Relaxed structures: amorphous Si55B36Zr9 oxide

A learned potential made each cell by melting and quenching, and DFT then relaxed it at 0 K.

A cell of the glass, with its volume free (B12O62Si19Zr3), relaxed in r2SCAN+rVV10:
96
Lattice="11.2533 0 0 0 11.2533 0 0 0 11.2533" pbc="T T T"
B 10.022 9.992 0.122
O 8.787 10.481 0.181
O 2.847 2.82 0.408
O 0.871 7.635 0.436
Zr 10.012 2.667 0.471
O 0.619 2.123 0.653
O 0.878 5.3 0.653
Si 5.76 5.858 0.708
O 8.871 6.559 0.944
O 4.664 4.72 0.988
B 1.717 2.781 1.143
O 10.999 9.936 1.1
O 9.236 1.842 2.058
O 10.312 4.263 2.101
O 6.527 6.253 2.053
Si 0.644 4.821 2.189
O 1.601 3.526 2.314
Si 8.057 6.629 2.404
B 9.369 4.317 3.189
O 8.073 7.984 3.245
O 8.655 5.434 3.338
O 0.741 5.893 3.332
B 9.273 1.93 3.427
O 4.388 6.662 3.749
O 5.908 8.93 3.793
O 9.214 3.219 3.964
O 4.729 4.005 4.143
O 9.326 0.828 4.207
B 7.074 8.419 4.155
O 3.409 10.446 4.308
O 3.935 1.795 4.351
Zr 4 8.537 4.514
O 2.046 7.827 4.603
Si 4.221 5.422 4.731
Si 1.463 6.356 4.754
B 4.581 2.87 4.882
O 2.62 5.252 5.075
Si 3.665 0.446 5.24
O 7.329 8.278 5.523
B 9.429 0.582 5.563
O 0.291 6.149 5.85
O 9.482 10.569 6.019
O 5.013 0.266 6.185
O 2.385 0.75 6.217
O 5.083 2.842 6.174
O 5.017 5.706 6.155
O 8.996 6.719 6.24
O 9.519 1.675 6.448
B 8.127 7.74 6.441
O 4.296 8.21 6.444
Si 5.637 1.542 6.975
O 7.246 1.612 6.975
Si 10.471 6.578 6.955
B 8.471 2.178 7.153
Si 4.486 6.812 7.209
O 10.814 7.988 7.638
Si 1.824 0.445 7.692
O 8.074 8.363 7.737
O 0.383 11.015 7.733
O 3.092 6.269 7.842
Zr 10.077 9.872 7.791
O 8.648 3.252 8.023
O 10.35 5.326 8.004
O 1.639 4.159 8.338
O 2.844 10.693 8.431
O 5.124 1.51 8.501
O 5.471 6.962 8.508
O 1.739 1.823 8.554
B 1.074 2.979 8.69
Si 9.824 4.048 8.778
O 8.699 10.873 8.835
Si 2.565 5.296 8.985
B 7.864 7.889 9.016
O 11.026 3.024 9.21
O 8.607 6.842 9.511
O 4.325 9.053 9.719
O 3.718 4.541 9.838
Si 5.427 7.917 9.824
O 1.708 6.296 9.945
O 6.955 8.49 9.851
Si 3.322 10.286 9.896
Si 5.295 1.189 10.068
Si 8.223 0.207 10.233
O 10.651 9.427 10.19
O 6.638 0.371 10.381
O 9.362 4.522 10.366
O 8.936 1.641 10.5
O 4.066 0.275 10.597
O 5.284 2.604 10.843
Si 8.435 5.859 10.788
O 2.065 9.854 10.83
O 6.934 5.292 10.944
Si 4.111 3.664 11.148
B 1.168 6.414 11.169
O 5.092 7.114 11.191
Si 0.701 9.162 11.243

A cell of the glass, with its volume free (B12O62Si19Zr3), relaxed in r2SCAN+rVV10:
96
Lattice="11.2281 0 0 0 11.2281 0 0 0 11.2281" pbc="T T T"
O 9.937 8.028 0.022
O 10.523 3.688 0.131
O 4.499 1.184 0.16
O 1.194 8.943 0.191
O 5.468 5.924 0.271
B 8.691 7.955 0.578
O 8.023 6.752 0.656
O 6.621 2.559 1.023
O 8.087 9.083 1.046
O 4.244 3.607 1.061
Si 5.044 2.22 1.277
B 10.675 4.212 1.372
Si 4.605 5.147 1.416
Si 1.619 5.876 1.352
O 3.187 5.827 1.746
O 0.688 4.626 1.812
Si 1.183 8.75 1.803
O 1.012 7.176 2.101
O 6.801 11.122 2.095
O 9.586 4.293 2.198
Si 8.093 10.17 2.228
O 9.4 11.132 2.232
O 11.118 9.529 2.387
O 2.548 9.304 2.456
B 10.723 10.845 2.458
O 4.888 1.558 2.741
O 5.54 5.099 2.726
O 0.348 0.616 2.808
Si 5.737 0.27 3.258
O 4.792 10.212 3.465
O 7.985 9.422 3.653
Si 9.363 4.219 3.796
Si 3.353 9.585 3.808
O 6.865 7.044 3.868
Si 6.428 5.496 3.975
O 7.762 4.504 4.1
O 9.79 2.752 4.313
Zr 0.159 1.615 4.51
O 6.491 0.644 4.621
O 10.244 5.329 4.594
Si 7.705 8.199 4.635
O 3.566 8.244 4.714
O 2.57 10.663 4.779
O 1.534 2.881 5.092
O 9.123 7.606 5.099
O 5.698 5.164 5.383
Si 9.716 6.281 5.804
O 10.813 0.378 5.907
O 6.847 8.728 5.921
Si 7.099 0.774 6.103
B 3.678 8.321 6.093
B 2.991 10.679 6.101
O 8.501 11.197 6.247
B 2.031 3.295 6.292
O 7.37 2.323 6.432
O 2.962 4.269 6.385
Zr 7.031 4.238 6.584
O 8.607 5.408 6.615
B 9.749 0.258 6.75
O 3.479 9.555 6.713
O 2.966 0.623 6.758
O 10.869 6.747 6.83
O 3.966 7.258 6.855
O 5.993 0.214 7.138
B 7.111 8.667 7.262
O 1.594 2.662 7.467
Zr 4.032 5.419 7.543
O 8.161 7.903 7.713
O 5.78 4.626 8.009
O 9.904 0.432 8.093
Si 2.365 1.369 8.057
O 6.369 9.328 8.182
B 5.835 10.579 8.183
Si 10.885 6.702 8.452
O 1.321 0.357 8.771
O 0.713 5.55 8.83
B 8.205 7.028 8.766
O 3.602 1.847 8.993
O 9.392 6.407 9.053
O 0.163 8.121 9.072
Si 11.009 0.427 9.277
O 3.036 5.409 9.261
O 5.197 10.99 9.312
O 7.07 6.798 9.496
O 6.207 2.22 9.701
B 1.779 5.633 9.706
Si 4.875 1.265 9.813
O 10.954 1.783 10.142
O 10.641 10.385 10.201
Si 11.099 8.866 10.482
O 8.713 2.224 10.623
O 7.443 4.458 10.608
B 10.029 2.582 10.728
Si 7.246 2.872 10.788
Si 6.985 5.973 10.902
O 1.484 6.015 10.985

A cell of the glass, with its volume free (B14O67Si20Zr3), relaxed in r2SCAN+rVV10:
104
Lattice="11.3043 0 0 0 11.3043 0 0 0 11.3043" pbc="T T T"
O 8.56 1.175 0.087
O 9.84 3.151 0.055
Si 2.638 9.842 0.126
B 2.062 4.461 0.182
B 8.663 2.51 0.279
B 9.309 0.061 0.371
O 7.481 3.256 0.606
O 0.766 4.412 0.61
O 3.327 11.26 0.579
Si 10.467 4.536 0.662
B 4.419 4.232 0.894
Si 4.873 0.329 0.997
O 3.065 4.297 1.098
O 2.843 8.718 1.268
O 5.425 10.287 1.702
O 9.41 10.991 1.693
O 5.249 4.515 1.936
O 5.159 1.621 1.952
O 10.399 7.929 2.104
O 9.894 4.584 2.174
B 2.892 8.383 2.582
O 8.984 2.098 2.695
Zr 6.153 3.097 2.945
B 10.831 8.967 2.95
O 0.506 9.879 2.874
Si 9.272 0.525 3.083
O 1.902 7.592 3.132
B 9.42 7.835 3.113
Si 5.352 9.583 3.138
O 6.658 8.633 3.168
Si 9.321 3.601 3.308
O 8.358 7.026 3.256
O 3.969 8.755 3.364
B 7.067 7.404 3.553
B 0.548 11.021 3.655
O 10.704 0.461 3.841
O 7.868 4.037 3.872
O 3.589 5.857 3.873
O 9.872 8.846 3.985
O 8.063 11.286 3.984
O 1.712 0.093 4.225
O 1.036 5.273 4.206
O 6.239 6.552 4.184
Si 2.136 6.455 4.262
O 5.49 10.705 4.286
O 10.419 3.464 4.444
O 6.426 1.901 4.644
O 5.411 4.211 4.653
Si 4.944 5.771 4.718
Si 6.705 0.325 4.829
Si 0.374 4.151 5.181
O 1.335 2.94 5.616
O 2.188 7.067 5.774
Zr 1.976 1.075 5.919
Zr 7.031 3.776 6.033
O 3.836 1.57 6.169
O 4.638 6.336 6.222
O 6.868 11.271 6.379
O 11.071 4.937 6.46
O 8.498 2.559 6.595
O 0.079 0.193 6.885
Si 3.222 6.688 6.979
O 5.628 3.193 7.237
O 7.492 5.337 7.177
O 9.233 10.593 7.215
B 10.081 0.313 7.406
Si 4.459 2.14 7.546
O 2.23 11.017 7.502
O 7.225 8.947 7.641
Si 7.645 10.506 7.553
B 9.274 2.592 7.701
O 2.74 5.328 7.688
B 0.954 10.797 7.797
Si 10.955 4.585 8.029
O 9.85 1.433 8.146
O 3.237 7.869 8.073
O 9.588 3.776 8.348
B 6.153 8.406 8.304
O 3.309 2.859 8.443
O 0.869 3.603 8.436
O 4.99 0.919 8.46
Si 7.375 6.028 8.635
O 6.137 7.089 8.643
Si 2.377 4.134 8.699
O 5.102 9.2 8.669
O 0.336 10.105 8.777
O 11.092 5.954 8.865
B 3.821 8.773 8.928
O 7.362 11.221 8.968
O 8.682 6.865 9.104
Si 6.21 0.903 9.504
O 6.8 2.419 9.591
O 7.068 4.984 9.842
Si 10.095 6.744 9.868
O 3.177 9.232 10.035
O 2.417 4.712 10.196
O 10.705 8.181 10.237
Si 11.146 9.724 10.267
Si 6.549 3.669 10.576
O 9.876 10.641 10.684
O 5.722 0.463 10.952
O 4.99 3.83 11.003
O 9.936 5.842 11.202
O 1.045 10.081 11.276

A cell of the glass, with its volume free (B14O67Si20Zr3), relaxed in r2SCAN+rVV10:
104
Lattice="11.3702 0 0 0 11.3702 0 0 0 11.3702" pbc="T T T"
Si 8.552 1.589 0.038
O 1.076 1.069 0.298
O 6.889 5.716 0.373
O 2.822 10.366 0.445
Zr 3.104 3.45 0.619
Si 5.953 8.932 0.62
O 9.373 6.498 0.719
O 8.237 0.155 0.779
O 7.396 8.237 0.879
Si 2.41 0.436 0.971
O 3.572 1.499 0.975
Si 5.809 4.716 0.995
O 0.281 6.779 0.999
O 8.538 2.723 1.234
Si 7.853 6.725 1.198
Si 1.506 7.796 1.151
O 4.831 7.894 1.199
O 4.405 5.518 1.358
O 5.932 10.336 1.423
B 4.017 6.857 1.494
B 10.399 6.883 1.525
O 2.73 7.045 1.892
O 0.951 9.051 2.011
Si 7.143 11.279 1.969
O 6.379 3.96 2.279
O 6.602 1.383 2.403
Si 7.467 2.762 2.463
O 2.586 3.459 2.52
O 1.796 0.175 2.566
O 7.803 6.404 2.804
O 10.187 7.372 2.797
B 0.468 0.857 2.986
O 0.347 2.155 3.096
Si 0.993 10.106 3.172
O 7.829 10.612 3.251
O 11.069 11.142 3.27
Si 1.571 3.118 3.714
O 8.251 3.012 3.838
Si 8.903 7.1 3.8
O 0.838 4.482 4.195
O 8.267 8.399 4.437
O 1.638 9.579 4.511
Si 7.424 9.769 4.587
B 1.469 5.526 4.825
O 5.859 9.567 4.756
O 2.157 2.206 4.903
O 2.796 5.451 5.095
O 9.462 6.244 5.051
O 0.726 6.613 5.232
Si 8.006 2.964 5.437
O 3.805 0.165 5.504
O 7.614 1.437 5.823
O 4.521 2.733 5.769
Si 3.335 1.635 5.889
O 6.817 3.955 5.86
O 4.122 7.617 5.905
B 1.474 10.013 5.874
O 8.104 10.494 5.872
B 8.5 0.414 6.018
O 0.437 10.906 6.007
Si 10.725 6.405 6.066
Zr 4.327 9.611 6.103
O 9.346 3.412 6.188
O 9.802 0.695 6.309
Si 3.573 6.2 6.342
Si 5.417 3.744 6.642
O 4.754 5.195 6.807
O 2.339 9.606 6.765
B 10.708 11.142 6.757
O 10.864 5.031 6.911
O 10.569 7.618 7.145
B 9.802 4.184 7.186
O 2.781 1.637 7.437
O 2.529 6.297 7.602
O 5.236 9.744 7.842
O 10.431 10.509 7.92
O 5.666 3.088 8.108
O 2.001 4.022 8.092
B 1.948 5.368 8.396
O 9.304 4.215 8.457
B 10.354 7.567 8.509
Si 2.219 2.521 8.66
O 9.786 6.473 9.098
B 10.893 9.942 9.055
O 0.811 1.857 9.181
B 9.941 5.135 9.284
O 10.678 8.624 9.323
Si 4.852 10.07 9.356
O 1.283 5.791 9.513
O 3.293 9.628 9.612
O 5.061 0.267 9.665
Zr 5.471 2.166 9.792
O 3.282 2.604 9.903
O 0.108 10.739 10.017
Si 0.115 0.968 10.342
O 10.735 4.627 10.282
O 7.363 1.954 10.387
B 0.689 4.918 10.414
O 5.713 9.172 10.423
O 10.008 1.492 10.704
B 2.678 9.44 10.788
O 2.002 8.292 11.069
O 5.161 3.653 11.331
O 1.467 4.281 11.328

A cell of the glass, with its volume free (B12O64Si20Zr3), relaxed in r2SCAN+rVV10:
99
Lattice="11.3402 0 0 0 11.3402 0 0 0 11.3402" pbc="T T T"
O 2.855 8.393 0.159
Zr 10.587 1.884 0.334
O 10.861 4.116 0.31
O 8.76 3.105 0.368
O 8.966 5.595 0.455
B 2.643 9.715 0.517
O 1.63 1.92 0.579
O 6.175 4.157 0.591
O 4.372 6.235 0.708
Si 7.376 3.237 1.244
O 1.227 5.894 1.188
Si 5.933 9.613 1.169
Zr 2.993 0.639 1.307
Si 3.649 7.575 1.313
O 4.539 1.93 1.446
B 5.65 1.183 1.527
Si 5.529 5.398 1.455
O 5.402 11.141 1.512
O 6.913 1.73 1.59
O 6.81 6.464 1.728
O 2.403 10.081 1.835
Si 8.273 5.725 1.881
O 4.867 8.54 1.857
O 7.304 9.254 1.898
O 10.959 1.102 2.146
O 7.905 4.23 2.436
B 1.448 6.536 2.378
O 2.653 7.168 2.545
O 4.976 4.903 2.893
O 9.192 6.534 2.916
O 2.027 0.954 3.361
O 0.505 6.56 3.364
Si 0.34 0.861 3.543
Zr 6.949 8.206 3.601
Si 10.418 6.039 3.907
O 10.453 4.421 3.956
O 4.179 0.418 4.14
O 8.733 2.353 4.136
B 2.857 0.216 4.243
O 0.134 10.718 4.182
Si 5.66 4.991 4.387
O 6.535 6.351 4.381
O 5.784 9.615 4.358
O 6.621 0.84 4.532
O 11.306 2.021 4.6
O 6.394 3.552 4.607
O 8.527 8.677 4.638
Si 10.071 3.055 4.746
Si 7.297 2.244 4.91
B 1.098 10.061 4.899
Si 5.486 11.086 4.912
O 2.344 10.633 5.079
O 10.037 6.649 5.342
O 4.517 5.1 5.541
O 0.894 8.863 5.5
Si 9.082 7.856 5.91
O 9.756 3.41 6.297
O 7.647 2.283 6.499
O 5.329 10.963 6.512
O 7.785 7.371 6.724
B 4.459 5.628 6.803
B 8.501 3.299 6.861
O 10.009 8.741 6.885
Si 0.288 8.766 6.992
O 5.493 6.295 7.376
O 4.087 1.312 7.526
O 2.74 3.21 7.517
O 3.297 5.507 7.519
B 2.362 4.523 7.631
B 4.889 0.212 7.662
O 8.023 4.276 7.655
O 0.602 10.183 7.74
O 0.854 7.488 7.78
O 1.053 4.842 7.857
Si 6.729 7.152 7.921
O 10.025 6.065 8.039
B 3.271 2.161 8.203
O 9.997 0.25 8.35
Si 0.253 6.136 8.426
O 6.176 8.556 8.48
B 10.91 10.557 8.541
Si 8.743 5.304 8.677
O 5.281 11.047 8.87
O 7.566 6.355 9.074
Si 6.265 9.868 9.401
O 7.776 10.431 9.422
O 2.96 1.964 9.531
O 10.485 9.828 9.669
Si 9.253 10.952 9.704
O 9.33 4.372 9.823
O 0.24 2.082 9.928
O 0.372 6.162 10.052
Si 1.718 2.537 10.385
O 1.918 4.139 10.608
O 5.868 9.462 10.913
O 9.351 0.518 11.017
O 2.899 10.786 11.036
B 9.444 4.406 11.201
Si 0.775 5.123 11.21
